Relaxed structures: Pnma PdGe(011) on P3121 GeO2(10-10)

2 cells of PdGe(011) on 3 of GeO2(10-10), with [100] along [0001]; the film is strained by +2.4% and −2.0% in the plane and +0.1% along its normal. The learned potential PET-MAD placed the film on the substrate, for up to three pairs of terminations. DFT then relaxed up to 6 Å on each side of the interface, with the rest of the substrate held and the rest of the film rigid, and the same atoms of each slab alone.

The strained slab of Pnma PdGe(011) alone (32 Ge and 32 Pd atoms), relaxed in r2SCAN+rVV10:
64
Lattice="0 5.6507 0 -14.7825 0 0 0 0 24" pbc="T T F"
Ge -13.486 1.444 6.485
Ge -6.095 1.444 6.485
Ge -9.791 2.289 6.485
Ge -2.399 2.289 6.485
Pd -8.312 0.478 7.398
Pd -0.921 0.478 7.398
Pd -12.008 3.254 7.399
Pd -4.616 3.254 7.399
Pd -11.258 0.518 7.62
Pd -3.867 0.518 7.62
Pd -7.563 3.214 7.62
Pd -0.172 3.214 7.62
Ge -9.769 4.303 8.25
Ge -2.377 4.303 8.25
Ge -13.464 5.08 8.249
Ge -6.073 5.08 8.249
Ge -7.695 1.532 9.526
Ge -0.303 1.532 9.526
Ge -11.39 2.2 9.527
Ge -3.998 2.2 9.527
Pd -9.861 0.41 10.293
Pd -2.47 0.41 10.293
Pd -13.556 3.321 10.292
Pd -6.165 3.321 10.291
Pd -12.94 0.471 10.614
Pd -5.549 0.471 10.614
Pd -9.244 3.261 10.615
Pd -1.853 3.261 10.615
Ge -11.405 4.334 11.442
Ge -4.014 4.334 11.442
Ge -7.71 5.048 11.44
Ge -0.318 5.048 11.44
Ge -9.476 1.492 12.558
Ge -2.085 1.492 12.558
Ge -13.176 2.24 12.556
Ge -5.785 2.24 12.556
Pd -11.652 0.442 13.359
Pd -4.261 0.442 13.359
Pd -7.955 3.29 13.36
Pd -0.564 3.29 13.36
Pd -14.716 0.498 13.697
Pd -7.325 0.498 13.697
Pd -11.021 3.23 13.699
Pd -3.63 3.23 13.699
Ge -13.186 4.36 14.484
Ge -5.795 4.36 14.484
Ge -9.492 5.02 14.483
Ge -2.101 5.02 14.483
Ge -11.199 1.484 15.703
Ge -3.807 1.484 15.703
Ge -7.505 2.244 15.701
Ge -0.114 2.244 15.701
Pd -13.39 0.39 16.398
Pd -5.998 0.39 16.398
Pd -9.693 3.338 16.398
Pd -2.302 3.338 16.398
Pd -8.963 0.429 16.621
Pd -1.572 0.429 16.621
Pd -12.662 3.296 16.619
Pd -5.271 3.296 16.619
Ge -7.484 4.25 17.475
Ge -0.092 4.25 17.475
Ge -11.181 5.122 17.471
Ge -3.79 5.122 17.471

The interface (77 Ge, 90 O and 32 Pd atoms), relaxed in r2SCAN+rVV10:
199
Lattice="0 5.6507 0 -14.7825 0 0 0 0 46.08" pbc="T T F"
O -13.5 1.756 6.728
O -8.572 1.756 6.728
O -3.645 1.756 6.728
O -12.903 4.441 7.132
O -7.976 4.441 7.132
O -3.048 4.441 7.132
Ge -13.662 0.377 7.609
Ge -8.735 0.377 7.609
Ge -3.807 0.377 7.609
Ge -11.422 4.082 7.869
Ge -6.495 4.082 7.869
Ge -1.567 4.082 7.869
O -10.382 5.41 7.982
O -5.455 5.41 7.982
O -0.527 5.41 7.982
O -10.991 2.586 8.562
O -6.064 2.586 8.562
O -1.136 2.586 8.562
O -12.956 0.457 9.285
O -8.028 0.457 9.285
O -3.101 0.457 9.285
Ge -12.072 1.862 9.779
Ge -7.145 1.862 9.779
Ge -2.217 1.862 9.779
O -13.056 3.269 10.144
O -8.128 3.269 10.144
O -3.201 3.269 10.144
O -11.03 1.383 11.09
O -6.102 1.383 11.09
O -1.175 1.383 11.09
O -10.408 4.265 11.447
O -5.481 4.265 11.447
O -0.553 4.265 11.447
Ge -13.684 3.767 11.695
Ge -8.756 3.767 11.695
Ge -3.828 3.767 11.695
Ge -11.219 0 12.145
Ge -6.291 0 12.145
Ge -1.364 0 12.145
O -12.877 5.162 12.379
O -7.95 5.162 12.379
O -3.022 5.162 12.379
O -13.487 2.372 12.731
O -8.559 2.372 12.731
O -3.632 2.372 12.731
O -10.592 0.488 13.699
O -5.665 0.488 13.699
O -0.737 0.488 13.699
Ge -14.519 1.884 14.05
Ge -9.591 1.884 14.05
Ge -4.664 1.884 14.05
O -10.592 3.279 14.402
O -5.665 3.279 14.402
O -0.737 3.279 14.402
O -13.487 1.395 15.37
O -8.559 1.395 15.37
O -3.632 1.395 15.37
O -12.877 4.255 15.721
O -7.95 4.255 15.721
O -3.022 4.255 15.721
Ge -11.219 3.767 15.956
Ge -6.291 3.767 15.956
Ge -1.364 3.767 15.956
Ge -13.682 0 16.412
Ge -8.755 0 16.412
Ge -3.827 0 16.412
O -10.414 5.162 16.647
O -5.486 5.162 16.647
O -0.559 5.162 16.647
O -11.023 2.372 16.998
O -6.095 2.372 16.998
O -1.168 2.372 16.998
O -13.056 0.488 17.966
O -8.129 0.488 17.966
O -3.201 0.488 17.966
Ge -12.055 1.884 18.318
Ge -7.128 1.884 18.318
Ge -2.2 1.884 18.318
O -13.056 3.279 18.669
O -8.129 3.279 18.669
O -3.201 3.279 18.669
O -11.023 1.395 19.637
O -6.095 1.395 19.637
O -1.168 1.395 19.637
O -10.414 4.255 19.989
O -5.486 4.255 19.989
O -0.559 4.255 19.989
Ge -13.682 3.767 20.223
Ge -8.755 3.767 20.223
Ge -3.827 3.767 20.223
Ge -11.219 0 20.68
Ge -6.291 0 20.68
Ge -1.364 0 20.68
O -12.877 5.162 20.914
O -7.95 5.162 20.914
O -3.022 5.162 20.914
O -13.487 2.372 21.266
O -8.559 2.372 21.266
O -3.632 2.372 21.266
O -10.581 0.491 22.227
O -5.654 0.48 22.228
O -0.736 0.488 22.227
Ge -14.532 1.891 22.568
Ge -9.597 1.891 22.575
Ge -4.63 1.851 22.607
O -10.568 3.308 22.89
O -0.729 3.292 22.921
O -5.649 3.191 23.094
O -3.554 1.312 23.864
O -13.484 1.397 23.874
O -8.63 1.485 23.965
O -12.838 4.357 24.046
O -7.881 4.431 24.231
O -2.972 4.143 24.32
Ge -11.234 3.789 24.418
Ge -1.325 3.603 24.539
Ge -6.288 3.818 24.586
Ge -13.704 5.628 24.852
Ge -8.79 0.068 24.983
Ge -3.701 5.604 24.955
O -0.531 5.041 25.202
O -10.442 5.17 25.164
O -5.377 5.173 25.232
O -0.988 2.064 25.312
O -11.268 2.373 25.446
O -6.346 2.602 25.85
O -13.086 0.539 26.48
O -3.071 0.463 26.496
O -8.233 0.628 26.561
O -13.482 3.551 26.68
O -8.989 3.401 26.757
Ge -1.655 1.517 26.882
Ge -12.267 2.208 26.89
Ge -7.62 2.257 27.035
O -2.49 3.147 27.085
Ge -13.363 4.83 27.976
Ge -9.563 4.082 28.32
Ge -5.814 4.865 28.362
Ge -2.19 4.092 28.537
Pd -0.661 0.348 28.892
Pd -11.722 3.031 29.127
Pd -8.068 0.193 29.202
Pd -11.176 0.186 29.278
Pd -7.352 3.028 29.398
Pd -4.417 3.057 29.397
Pd -3.705 0.161 29.506
Pd -0.041 3.157 29.562
Ge -5.872 1.224 30.233
Ge -13.287 1.296 30.187
Ge -9.598 1.97 30.187
Ge -2.174 1.971 30.237
Ge -11.29 4.171 31.312
Ge -0.146 4.943 31.287
Ge -7.562 4.823 31.366
Ge -3.875 4.194 31.473
Pd -9.748 0.267 32.155
Pd -2.316 0.319 32.227
Pd -6.048 3.039 32.164
Pd -13.431 3.091 32.167
Pd -12.781 0.257 32.512
Pd -9.103 3.088 32.478
Pd -1.673 3.13 32.48
Pd -5.414 0.248 32.587
Ge -7.594 1.307 33.333
Ge -0.155 1.336 33.326
Ge -11.261 2.051 33.307
Ge -3.855 2.056 33.324
Ge -12.988 4.123 34.44
Ge -5.597 4.123 34.44
Ge -9.297 4.872 34.439
Ge -1.906 4.872 34.439
Pd -11.468 0.271 35.243
Pd -4.077 0.271 35.243
Pd -7.773 3.074 35.242
Pd -0.382 3.074 35.242
Pd -14.534 0.211 35.582
Pd -7.143 0.211 35.582
Pd -10.838 3.129 35.58
Pd -3.446 3.129 35.58
Ge -9.307 1.341 36.367
Ge -1.916 1.341 36.367
Ge -13.004 2.001 36.366
Ge -5.613 2.001 36.366
Ge -14.711 4.115 37.586
Ge -7.32 4.115 37.586
Ge -11.018 4.876 37.584
Ge -3.626 4.876 37.584
Pd -13.205 0.319 38.281
Pd -5.814 0.319 38.281
Pd -9.511 3.022 38.281
Pd -2.119 3.022 38.281
Pd -8.783 0.277 38.502
Pd -1.391 0.277 38.502
Pd -12.475 3.06 38.504
Pd -5.084 3.06 38.504
Ge -10.996 1.231 39.357
Ge -3.604 1.231 39.357
Ge -14.693 2.103 39.354
Ge -7.302 2.103 39.354
